Relaxed structures from a DFT study of interstitial H near the interface of amorphous HfO2 on amorphous InGaZn4O7

They can include metastable forms and reference structures, such as a clean host or a free molecule. Learned potentials proposed many of the starting structures, and made any amorphous part.

A periodic cell (Ga11HHf40In11O157Zn44, charge -1), relaxed in r2SCAN:
264
Lattice="11 0 0 0 11 0 0 0 26.5684" pbc="T T T"
O 4.382 8.592 0.11
O 10.921 7.1 0.549
O 2.935 6.447 0.662
In 1.458 2.513 0.857
O 6.745 8.958 0.931
O 9.697 9.48 0.873
Zn 7.322 7.102 1.13
Zn 0.11 10.793 1.071
O 6.158 5.543 1.3
O 1.881 9.975 1.256
Zn 5.872 1.786 1.46
O 1.254 4.471 1.476
Zn 2.866 8.359 1.459
O 5.158 10.969 1.506
In 7.973 10.492 1.612
O 10.832 1.568 2.014
Zn 4.415 5.986 1.989
Zn 3.303 0.047 2.119
Zn 10.142 7.909 2.192
O 7.771 1.443 2.286
O 2.604 1.836 2.472
O 5.345 3.264 2.545
Zn 5.518 9.131 2.55
O 8.874 4.127 2.649
Zn 6.897 4.354 2.696
Ga 9.269 2.362 2.771
O 8.396 7.254 2.779
O 4.209 7.787 2.856
Zn 1.439 5.174 3.227
O 3.424 5.404 3.599
O 0.086 6.52 3.626
O 7.027 9.959 3.585
Zn 0.953 1.837 3.721
In 3.71 3.205 3.756
O 10.246 9.181 3.888
O 3.972 10.555 3.967
In 9.019 5.707 4.116
Zn 5.764 0.246 4.383
O 1.683 3.524 4.423
O 9.93 1.877 4.501
O 2.167 8.361 4.521
Zn 8.198 8.714 4.494
O 7.068 4.878 4.605
Ga 3.575 7.019 4.62
Zn 10.128 10.942 4.72
Ga 0.385 7.961 4.757
O 5.018 2.054 5.019
O 1.254 0.292 5.077
Ga 2.725 10.025 5.154
Zn 6.367 3.355 5.482
O 8.263 7.195 5.665
O 5.045 7.385 5.669
Zn 1.037 4.687 5.909
O 10.043 4.963 5.85
Zn 9.551 3.067 6.103
Zn 6.513 6.141 6.089
O 8.874 10.358 6.088
O 2.387 6.107 6.208
O 5.987 10.839 6.377
Ga 1.175 1.345 6.634
O 0.095 7.939 6.568
O 7.762 2.405 6.719
Zn 5.353 8.973 6.717
Zn 4.669 1.316 6.771
Ga 7.677 0.49 6.918
O 0.446 2.99 6.915
O 5.353 4.503 6.87
O 3.264 9.47 6.873
In 9.463 6.568 7.317
O 2.843 1.113 7.393
Zn 3.695 5.282 7.436
Zn 10.189 9.56 7.362
Zn 1.987 7.679 7.526
O 0.09 0.293 7.704
O 7.644 5.516 7.959
O 6.343 8.336 8.325
In 6.608 3.634 8.4
O 5.218 2.019 8.514
Ga 2.657 10.458 8.465
O 7.7 0.264 8.741
Zn 0.629 3.881 8.7
O 10.711 5.59 8.734
O 2.595 4.137 8.835
O 3.472 6.904 8.804
O 9.41 8.39 8.76
O 1.467 9.082 8.869
Zn 3.313 2.36 9.199
Ga 0.232 0.931 9.436
Zn 4.622 8.363 9.391
Zn 5.759 0.52 9.588
In 6.711 6.449 9.575
O 4.192 10.255 9.6
O 2.036 0.787 9.837
O 10.652 2.603 9.809
In 7.701 9.334 9.782
O 5.321 4.9 10.054
In 10.933 8.937 10.308
Zn 8.265 1.364 10.409
O 7.357 3.121 10.432
In 3.263 5.51 10.383
O 10.113 10.891 10.41
Ga 10.257 5.914 10.453
O 6.018 8.009 10.834
O 8.408 6.133 10.883
O 4.037 2.125 11.068
O 0.496 7.106 11.149
O 6.903 10.993 11.102
Zn 5.556 3.359 11.351
In 3.341 0.005 11.524
O 8.923 8.879 11.513
Zn 8.385 4.277 11.638
O 10.377 4.556 11.734
Zn 10.729 2.63 11.757
O 2.226 4.622 12.027
O 1.608 9.812 11.971
O 3.716 6.851 12.175
Zn 2.073 7.958 12.16
Zn 9.381 10.637 12.242
O 9.057 1.606 12.317
Zn 2.675 2.694 12.36
Zn 8.301 7.378 12.523
Ga 5.177 7.962 12.518
O 4.7 9.748 12.649
Zn 6.382 10.806 12.939
O 0.971 1.853 13.001
Zn 0.55 5.517 12.99
O 5.173 4.03 13.206
Zn 3.531 5.154 13.447
O 6.54 7.065 13.426
O 3.681 0.977 13.5
O 8.209 4.133 13.602
Zn 1.03 10.895 13.666
O 6.515 1.637 13.823
O 1.394 7.167 13.807
Ga 8.247 2.291 13.868
O 9.529 6.683 13.898
O 10.198 10.004 13.895
Zn 6.514 5.131 13.97
O 2.926 3.288 14.344
Zn 10.719 8.148 14.317
O 7.118 9.615 14.327
Zn 4.103 10.323 14.606
Hf 4.77 2.283 14.685
O 0.038 4.399 14.709
O 4.493 8.195 14.792
O 2.185 9.811 14.918
Hf 1.135 2.719 14.981
O 9.301 1.57 15.202
Hf 9.281 5.276 15.35
H 1.914 5.4 15.338
Hf 2.569 7.876 15.413
Hf 8.728 10.361 15.374
O 2.821 5.721 15.505
Hf 6.507 7.879 15.516
O 0.945 0.902 15.646
O 7.248 5.93 15.646
O 4.761 0.712 16.041
O 5.026 3.785 16.104
O 8.468 8.371 16.106
O 0.62 8.02 16.162
O 8.187 3.789 16.258
O 7.52 0.485 16.554
O 10.198 10.052 16.665
O 1.863 3.326 16.813
Hf 1.26 10.325 16.902
O 5.236 6.497 16.999
O 5.877 9.075 17.041
O 9.813 6.055 17.13
Hf 8.727 2.08 17.237
O 2.865 8.791 17.233
Hf 3.408 4.618 17.311
Hf 6.592 4.713 17.387
Hf 10.068 8.06 17.469
Hf 5.834 0.076 17.684
O 1.944 0.709 18.119
O 10.256 3.54 18.053
Hf 4.451 7.913 18.202
O 10.153 1.059 18.32
O 7.228 2.86 18.339
O 2.965 6.251 18.419
Hf 0.899 2.318 18.525
O 4.921 4.264 18.602
O 7.666 5.817 18.737
O 0.289 9.412 18.669
O 8.719 8.661 18.92
O 7.489 0.289 19.015
O 4.713 9.875 18.976
O 5.067 1.482 19.226
O 2.352 3.81 19.202
Hf 9.558 5.117 19.195
O 0.281 6.853 19.346
Hf 9.353 10.598 19.582
O 5.607 7.413 19.84
Hf 4.185 3.2 20.168
Hf 1.812 5.669 20.157
Hf 7.209 1.981 20.336
Hf 7.643 7.685 20.313
O 8.654 3.631 20.371
Hf 1.044 8.764 20.394
O 0.647 1.995 20.524
O 2.379 10.3 20.592
Hf 4.34 10.947 20.577
O 10.948 4.658 20.724
O 2.707 7.557 20.717
O 8.985 1.121 20.851
O 8.964 6.394 20.947
O 5.901 3.4 21.139
O 10.867 10.339 21.074
O 3.337 1.642 21.244
O 3.545 4.962 21.239
O 8.346 9.507 21.284
O 6.156 0.504 21.429
Hf 10.021 2.741 21.574
Hf 4.679 7.36 21.696
Hf 1.569 0.7 21.887
O 4.696 9.429 21.91
O 10.949 7.972 22.065
O 6.697 7.982 22.167
O 1.377 5.898 22.345
Hf 10.183 5.905 22.519
O 5.757 5.869 22.624
O 7.848 2.532 22.667
Hf 6.589 10.036 22.73
O 10.812 1.146 22.947
O 1.701 3.191 22.94
Hf 9.89 9.853 22.875
Hf 6.538 4.057 23.007
O 1.603 9.712 23.052
O 10.284 3.945 23.2
Hf 2.91 4.621 23.18
O 3.574 7.265 23.39
O 8.265 5.475 23.467
Hf 1.546 7.694 23.462
O 4.608 3.463 23.634
O 8.282 10.878 23.556
O 2.321 0.959 23.837
O 8.841 8.24 23.771
Hf 7.093 7.073 24.111
O 5.729 0.581 24.217
Hf 0.525 2.429 24.51
O 10.94 6.717 24.471
O 6.076 8.887 24.507
Hf 7.742 1.482 24.673
O 10.747 9.685 24.775
Hf 4.054 1.857 24.86
Zn 9.135 4.118 24.916
O 2.43 5.649 24.865
O 7.179 3.557 24.989
O 9.532 2.08 25.111
Hf 1.831 10.395 25.099
O 5.585 6.078 25.235
O 2.113 8.358 25.296
Hf 3.892 7.116 25.495
O 2.397 2.908 25.581
O 10.979 4.092 25.731
Hf 9.832 8.096 25.662
O 3.678 0.008 25.761
O 8.16 7.013 25.917
O 0.792 0.893 26.061
Hf 5.564 10.159 26.083
O 7.306 0.34 26.304
Zn 5.901 4.373 26.292
O 5.117 2.566 26.367
Hf 1.072 5.636 26.42

A periodic cell (Ga11HHf40In11O157Zn44, charge -1), relaxed in r2SCAN:
264
Lattice="11 0 0 0 11 0 0 0 26.5684" pbc="T T T"
O 4.377 8.589 0.089
O 10.923 7.1 0.548
O 2.94 6.435 0.634
In 1.472 2.513 0.861
O 6.736 8.955 0.929
O 9.692 9.479 0.875
Zn 7.317 7.101 1.131
Zn 0.105 10.794 1.072
O 1.876 9.974 1.246
O 6.154 5.542 1.302
Zn 2.863 8.355 1.439
Zn 5.867 1.782 1.465
O 1.262 4.474 1.467
O 5.155 10.964 1.509
In 7.964 10.489 1.613
O 10.837 1.569 2.012
Zn 4.406 5.982 1.98
Zn 3.299 0.037 2.123
Zn 10.143 7.906 2.195
O 7.771 1.439 2.286
O 2.608 1.829 2.474
O 5.345 3.257 2.553
O 8.873 4.122 2.642
Zn 5.511 9.126 2.554
Zn 6.894 4.349 2.697
Ga 9.27 2.358 2.769
O 8.394 7.249 2.777
O 4.194 7.784 2.84
Zn 1.433 5.166 3.224
O 3.42 5.398 3.59
O 0.084 6.516 3.625
O 7.021 9.951 3.586
Zn 0.953 1.826 3.724
In 3.711 3.2 3.764
O 10.243 9.174 3.893
O 3.967 10.548 3.972
In 9.021 5.697 4.111
Zn 5.758 0.241 4.39
O 1.679 3.517 4.417
O 9.929 1.87 4.5
O 2.165 8.353 4.521
Zn 8.194 8.703 4.489
O 7.071 4.865 4.606
Ga 3.567 7.008 4.616
Zn 10.122 10.935 4.723
Ga 0.385 7.954 4.76
O 5.016 2.051 5.03
O 1.25 0.283 5.082
Ga 2.722 10.015 5.161
Zn 6.371 3.347 5.495
O 5.049 7.378 5.643
O 8.268 7.183 5.66
O 10.05 4.948 5.842
Zn 1.044 4.675 5.908
Zn 9.555 3.055 6.109
Zn 6.512 6.132 6.082
O 8.872 10.35 6.094
O 2.391 6.091 6.205
O 5.98 10.831 6.38
Ga 1.177 1.33 6.644
O 0.102 7.933 6.575
O 7.765 2.389 6.73
Zn 5.346 8.96 6.709
Zn 4.672 1.313 6.786
Ga 7.67 0.474 6.927
O 0.455 2.98 6.923
O 5.363 4.496 6.886
O 3.254 9.452 6.879
In 9.475 6.552 7.304
O 2.847 1.098 7.397
Zn 3.704 5.28 7.448
Zn 10.184 9.549 7.361
Zn 1.998 7.665 7.541
O 0.095 0.275 7.717
O 7.674 5.482 7.95
O 6.344 8.314 8.292
In 6.621 3.611 8.414
O 5.214 2.01 8.538
Ga 2.66 10.443 8.476
Zn 0.654 3.879 8.705
O 10.724 5.582 8.723
O 7.681 0.247 8.751
O 3.501 6.878 8.775
O 9.407 8.383 8.766
O 2.611 4.145 8.883
O 1.476 9.062 8.903
Zn 3.309 2.354 9.216
Ga 0.235 0.925 9.446
Zn 4.631 8.338 9.391
In 6.735 6.446 9.534
Zn 5.769 0.508 9.608
O 4.202 10.235 9.606
O 2.041 0.776 9.835
O 10.668 2.604 9.813
In 7.704 9.332 9.789
O 5.371 4.893 10.078
In 10.91 8.942 10.313
In 3.325 5.515 10.42
Ga 10.252 5.91 10.435
O 10.086 10.919 10.428
Zn 8.284 1.334 10.45
O 7.369 3.086 10.454
O 6.132 8.039 10.795
O 8.417 6.124 10.869
O 6.915 0.004 11.14
O 4.012 2.129 11.091
O 0.487 7.095 11.152
Zn 5.548 3.337 11.366
In 3.361 0.006 11.524
O 8.952 8.882 11.522
Zn 8.402 4.272 11.611
O 10.415 4.559 11.743
Zn 10.722 2.616 11.753
O 3.705 7.061 11.876
O 1.571 9.885 11.977
O 2.349 4.644 12.124
Zn 2.096 8.057 12.115
Zn 9.382 10.625 12.291
O 9.081 1.589 12.404
Zn 2.676 2.664 12.436
Ga 5.198 7.981 12.428
Zn 8.272 7.385 12.505
O 4.737 9.75 12.63
Zn 0.693 5.598 12.825
O 0.944 1.845 13.015
Zn 6.396 10.84 12.995
O 5.114 3.967 13.237
O 6.491 7.044 13.378
O 3.761 0.927 13.494
O 8.205 4.176 13.568
O 1.433 7.209 13.743
Zn 1.045 10.823 13.705
Zn 3.419 4.944 13.776
O 6.61 1.652 13.926
Ga 8.326 2.344 13.945
Zn 6.451 5.124 13.89
O 9.454 6.73 13.922
O 10.16 9.977 13.968
Zn 10.758 8.096 14.322
O 7.109 9.558 14.34
O 2.833 3.111 14.448
Zn 4.066 10.251 14.596
Hf 4.772 2.246 14.713
O 0.194 4.664 14.754
O 4.479 8.191 14.799
O 2.175 9.712 14.935
Hf 0.916 2.58 15.017
O 9.71 2.2 15.227
H 0.849 5.168 15.276
Hf 9.14 5.289 15.305
Hf 2.573 7.708 15.431
O 2.913 5.699 15.51
Hf 6.428 7.852 15.507
Hf 8.729 10.108 15.47
O 1.003 0.779 15.636
O 7.173 5.922 15.583
O 4.809 0.695 16.055
O 4.965 3.781 16.106
O 8.025 3.807 16.247
O 0.629 7.843 16.166
O 8.439 8.268 16.184
O 7.709 0.558 16.434
O 10.274 9.919 16.721
O 1.688 3.292 16.807
Hf 1.33 10.231 16.934
O 5.323 6.595 17.023
O 5.918 9.126 17.039
O 9.722 5.964 17.083
Hf 8.767 2.173 17.246
Hf 3.284 4.582 17.201
O 2.888 8.765 17.217
Hf 6.527 4.761 17.398
Hf 10.162 7.92 17.551
Hf 5.893 0.085 17.663
O 1.952 0.68 18.124
O 10.209 3.515 18.116
Hf 4.459 7.948 18.208
O 10.174 1.016 18.286
O 7.256 2.899 18.369
O 2.934 6.232 18.365
Hf 0.882 2.273 18.537
O 4.852 4.303 18.545
O 0.438 9.27 18.707
O 7.638 5.855 18.758
O 8.78 8.66 18.937
O 4.714 9.938 18.944
O 7.512 0.302 18.962
O 5.109 1.518 19.218
O 2.3 3.803 19.185
Hf 9.521 5.116 19.21
O 0.145 6.668 19.184
Hf 9.35 10.607 19.576
O 5.599 7.448 19.844
Hf 4.181 3.248 20.121
Hf 1.78 5.664 20.096
Hf 7.196 2.016 20.33
Hf 7.644 7.694 20.296
O 8.612 3.666 20.442
O 0.62 2.014 20.539
Hf 1.125 8.875 20.498
Hf 4.372 0.007 20.566
O 2.408 10.383 20.636
O 2.705 7.557 20.659
O 8.971 1.148 20.823
O 10.913 4.661 20.768
O 8.946 6.41 20.961
O 5.885 3.432 21.128
O 10.857 10.391 21.073
O 3.352 1.698 21.221
O 3.5 4.953 21.216
O 8.334 9.532 21.282
O 6.176 0.524 21.423
Hf 9.994 2.757 21.596
Hf 4.677 7.383 21.696
Hf 1.581 0.793 21.914
O 4.713 9.455 21.878
O 10.947 7.968 22.049
O 6.701 7.984 22.163
O 1.372 5.903 22.329
Hf 10.171 5.9 22.508
O 5.727 5.88 22.617
O 7.824 2.532 22.684
Hf 6.604 10.035 22.714
O 1.665 3.135 22.911
Hf 9.901 9.87 22.883
O 10.8 1.149 22.975
Hf 6.518 4.071 23.003
O 1.567 9.698 23.023
Hf 2.865 4.588 23.148
O 10.266 3.946 23.233
O 3.562 7.324 23.38
O 8.242 5.48 23.459
Hf 1.523 7.676 23.478
O 4.584 3.472 23.629
O 8.285 10.891 23.557
O 2.353 0.94 23.838
O 8.838 8.258 23.775
Hf 7.094 7.084 24.109
O 5.718 0.6 24.219
Hf 0.484 2.439 24.538
O 10.921 6.712 24.474
O 6.08 8.903 24.494
Hf 7.724 1.49 24.673
O 2.41 5.663 24.819
O 10.747 9.692 24.783
Hf 4.056 1.863 24.866
Zn 9.107 4.136 24.932
O 7.16 3.567 24.991
O 9.51 2.087 25.142
Hf 1.83 10.395 25.098
O 5.585 6.086 25.228
O 2.096 8.361 25.303
Hf 3.89 7.116 25.473
O 2.375 2.925 25.563
O 10.955 4.104 25.744
Hf 9.825 8.101 25.668
O 3.672 0.017 25.777
O 8.157 7.014 25.916
O 0.79 0.895 26.057
Hf 5.558 10.161 26.081
O 7.294 0.342 26.306
Zn 5.894 4.38 26.296
O 5.099 2.577 26.379
Hf 1.072 5.638 26.41

A periodic cell (Ga11HHf40In11O157Zn44, charge +1), relaxed in HSE06:
264
Lattice="11 0 0 0 11 0 0 0 26.5684" pbc="T T T"
O 4.373 8.595 0.107
O 10.923 7.099 0.545
O 2.931 6.466 0.628
In 1.472 2.508 0.84
O 6.753 8.961 0.905
O 9.7 9.488 0.877
Zn 7.322 7.097 1.108
Zn 0.149 10.779 1.051
O 6.151 5.54 1.304
Zn 5.891 1.779 1.416
Zn 2.844 8.365 1.409
O 1.295 4.467 1.461
O 1.845 9.956 1.507
O 5.144 10.968 1.507
In 7.971 10.498 1.562
Zn 4.402 6.024 1.947
O 10.868 1.578 2.008
Zn 3.306 0.059 2.167
Zn 10.167 7.917 2.181
O 7.817 1.42 2.28
O 2.625 1.869 2.464
Zn 5.525 9.157 2.498
O 5.404 3.222 2.58
Ga 9.302 2.353 2.746
O 8.894 4.113 2.672
Zn 6.916 4.367 2.686
O 8.426 7.231 2.776
O 4.222 7.812 2.846
Zn 1.478 5.172 3.205
O 3.458 5.429 3.609
O 7.047 9.947 3.564
Zn 0.988 1.853 3.711
In 3.74 3.215 3.721
O 0.118 6.501 3.656
O 10.263 9.162 3.914
O 3.993 10.575 4.013
In 9.052 5.69 4.111
Zn 5.79 0.231 4.384
O 1.738 3.531 4.432
Zn 8.211 8.647 4.393
O 9.969 1.879 4.484
O 7.097 4.882 4.606
Ga 3.645 7.073 4.561
O 2.196 8.346 4.601
Zn 10.145 10.941 4.698
Ga 0.408 7.945 4.77
O 5.024 2.083 5.028
O 1.285 0.305 5.092
Ga 2.742 10.031 5.171
Zn 6.368 3.375 5.478
O 8.286 7.186 5.662
O 5.058 7.404 5.683
Zn 1.056 4.677 5.913
O 10.054 4.955 5.851
Zn 9.581 3.058 6.079
Zn 6.531 6.156 6.057
O 8.916 10.448 6.104
O 2.368 6.077 6.302
O 6.028 10.861 6.378
Ga 1.203 1.341 6.646
O 0.084 7.936 6.573
O 7.782 2.438 6.729
Zn 5.378 8.994 6.742
Zn 4.688 1.316 6.758
Ga 7.698 0.529 6.934
O 0.469 2.978 6.925
O 5.391 4.54 6.887
O 3.315 9.515 6.884
In 9.477 6.558 7.307
Zn 10.178 9.572 7.329
O 2.873 1.141 7.404
Zn 3.728 5.306 7.471
Zn 1.995 7.646 7.551
O 0.168 0.263 7.725
O 7.667 5.533 8.006
In 6.628 3.673 8.401
O 6.364 8.349 8.356
O 5.277 2.047 8.481
Ga 2.686 10.46 8.465
O 7.735 0.277 8.741
Zn 0.661 3.889 8.71
O 10.702 5.579 8.729
O 9.395 8.401 8.727
O 2.63 4.152 8.896
O 3.527 6.896 8.86
O 1.518 9.065 8.866
Zn 3.351 2.361 9.183
Ga 0.287 0.919 9.447
Zn 4.654 8.367 9.449
Zn 5.781 0.561 9.591
In 6.765 6.476 9.611
O 4.231 10.266 9.586
O 2.084 0.775 9.83
O 10.73 2.588 9.824
In 7.716 9.361 9.787
O 5.388 4.914 10.036
In 10.922 8.923 10.224
Zn 8.311 1.357 10.433
O 7.411 3.125 10.391
In 3.34 5.506 10.428
O 10.167 10.868 10.395
Ga 10.304 5.922 10.46
O 8.457 6.124 10.879
O 6.07 8.011 10.858
O 4.115 2.098 11.008
O 0.532 7.148 11.062
O 6.941 10.998 11.07
Zn 5.61 3.347 11.319
In 3.383 0.012 11.503
O 8.951 8.876 11.473
Zn 8.455 4.271 11.623
O 10.458 4.569 11.719
Zn 10.817 2.643 11.776
O 1.677 9.857 11.982
O 2.351 4.59 12.077
O 3.739 6.923 12.088
Zn 2.057 7.983 12.129
Zn 9.491 10.602 12.248
O 9.148 1.592 12.3
Zn 2.806 2.697 12.405
Zn 8.34 7.39 12.53
Ga 5.196 7.993 12.57
O 4.761 9.803 12.614
Zn 6.476 10.779 12.921
O 1.081 1.905 13.012
O 5.148 4.005 13.135
Zn 0.546 5.475 13.102
O 3.713 1.056 13.416
O 6.573 7.048 13.407
Zn 3.559 5.231 13.493
O 8.201 4.099 13.55
Zn 1.109 10.865 13.703
O 6.613 1.61 13.756
O 1.421 7.15 13.755
Ga 8.338 2.272 13.86
O 9.589 6.662 13.868
O 10.26 9.979 13.902
Zn 6.506 5.082 13.96
O 7.269 9.613 14.276
Zn 10.768 8.117 14.367
Hf 4.876 2.248 14.607
Zn 4.138 10.312 14.584
O 3 3.264 14.697
O 10.962 4.277 14.656
O 4.59 8.256 14.709
O 2.268 9.754 14.925
Hf 1.117 2.657 15.012
O 9.378 1.578 15.211
Hf 9.287 5.255 15.334
O 3.226 5.819 15.321
Hf 2.64 7.761 15.356
Hf 8.82 10.341 15.413
Hf 6.59 7.873 15.484
O 1.004 0.817 15.604
O 7.285 5.912 15.582
O 4.808 0.73 15.966
O 5.235 3.777 15.953
O 8.529 8.359 16.113
O 8.19 3.792 16.246
O 0.713 7.884 16.172
O 7.588 0.494 16.547
O 10.322 9.963 16.662
Hf 3.386 4.443 16.762
O 1.738 3.278 16.891
Hf 1.356 10.252 16.897
O 5.459 6.648 16.992
O 5.962 9.197 16.974
O 9.794 6.016 17.105
Hf 8.73 2.12 17.248
O 2.957 8.674 17.198
Hf 6.579 4.757 17.362
Hf 10.149 7.995 17.499
Hf 5.878 0.194 17.655
H 1.938 6.561 17.801
O 1.924 0.683 18.116
O 10.209 3.498 18.102
O 2.666 6.007 18.111
Hf 4.66 8.097 18.1
O 10.111 1.003 18.319
O 7.179 2.871 18.307
O 4.709 4.294 18.355
Hf 0.852 2.273 18.578
O 0.48 9.252 18.635
O 7.66 5.819 18.741
O 8.796 8.659 18.94
O 4.752 9.991 18.912
O 7.452 0.314 19.025
O 5.065 1.545 19.197
Hf 9.527 5.115 19.196
O 0.192 6.681 19.246
O 2.169 3.705 19.421
Hf 9.29 10.621 19.611
O 5.616 7.467 19.807
Hf 4.121 3.266 20.037
Hf 1.69 5.549 20.203
Hf 7.147 2.017 20.329
Hf 7.648 7.699 20.312
O 8.598 3.614 20.378
Hf 1.098 8.797 20.434
Hf 4.332 0.012 20.551
O 0.516 1.957 20.565
O 2.683 7.485 20.582
O 2.383 10.325 20.605
O 10.849 4.65 20.809
O 8.902 1.108 20.888
O 8.928 6.389 20.953
O 10.826 10.325 21.047
O 5.835 3.447 21.085
O 3.296 1.688 21.152
O 3.52 4.992 21.207
O 8.29 9.513 21.286
O 6.106 0.539 21.442
Hf 9.917 2.723 21.62
Hf 4.634 7.351 21.642
O 4.688 9.43 21.828
Hf 1.545 0.747 21.86
O 10.931 7.937 22.055
O 6.665 7.966 22.156
O 1.349 5.88 22.343
Hf 10.129 5.89 22.523
O 5.69 5.875 22.624
O 7.799 2.538 22.66
Hf 6.545 10.025 22.703
O 1.672 3.189 22.942
Hf 9.864 9.848 22.864
O 10.803 1.115 22.986
Hf 6.481 4.066 22.97
O 1.553 9.686 22.99
O 10.241 3.927 23.246
Hf 2.898 4.613 23.152
O 3.53 7.306 23.342
O 8.212 5.472 23.441
Hf 1.495 7.668 23.473
O 4.578 3.458 23.628
O 8.243 10.86 23.555
O 2.373 0.947 23.767
O 8.823 8.23 23.766
Hf 7.065 7.075 24.091
O 5.693 0.58 24.232
Hf 0.479 2.454 24.513
O 10.916 6.697 24.489
O 6.027 8.888 24.486
Hf 7.71 1.482 24.649
O 2.415 5.678 24.831
O 10.741 9.656 24.75
Hf 4.034 1.854 24.859
Zn 9.085 4.11 24.936
O 7.137 3.555 24.963
Hf 1.807 10.414 24.984
O 9.492 2.076 25.124
O 5.559 6.098 25.231
O 2.11 8.399 25.275
Hf 3.878 7.151 25.447
O 2.358 2.904 25.561
Hf 9.814 8.084 25.654
O 3.629 0.004 25.763
O 10.946 4.088 25.763
O 8.15 6.998 25.901
O 0.801 0.871 26.038
Hf 5.53 10.168 26.065
O 7.253 0.374 26.308
Zn 5.872 4.387 26.263
O 5.069 2.588 26.377
Hf 1.064 5.628 26.4
